Relaxed crystal structures

Li2P2S6 (C2/m), relaxed in r2SCAN+rVV10:
{"group": "C2/m", "cell": {"a": 11.085, "b": 6.95, "c": 6.484, "beta": 125.16}, "sites": [["Li", "4g", 0, 0.2414, 0], ["P", "4i", 0.1533, 0, 0.5788], ["S", "4h", 0, 0.2244, 0.5], ["S", "4i", 0.1981, 0, 0.3211], ["S", "4i", 0.32, 0, 0.9398]]}

Li2P2S6 (P21/c), relaxed in r2SCAN+rVV10:
{"group": "P2_1/a", "cell": {"a": 11.091, "b": 6.94, "c": 6.477, "beta": 125.15}, "sites": [["Li", "4e", -0.0022, 0.2421, 0.0315], ["P", "4e", 0.1534, -0.0085, 0.5789], ["S", "4e", 0.0047, 0.2244, 0.4947], ["S", "4e", 0.1974, 0.9863, 0.3203], ["S", "4e", 0.3201, -0.0154, 0.9399]]}

CsPO3 (P21/c), relaxed in r2SCAN+rVV10:
{"group": "P2_1/c", "cell": {"a": 6.743, "b": 4.279, "c": 13.616, "beta": 113.13}, "sites": [["Cs", "4e", 0.1829, 0.1377, 0.4097], ["P", "4e", 0.3683, 0.5023, 0.6817], ["O", "4e", 0.1665, 0.147, 0.1783], ["O", "4e", 0.3747, 0.652, 0.5844], ["O", "4e", 0.436, 0.7483, 0.2789]]}
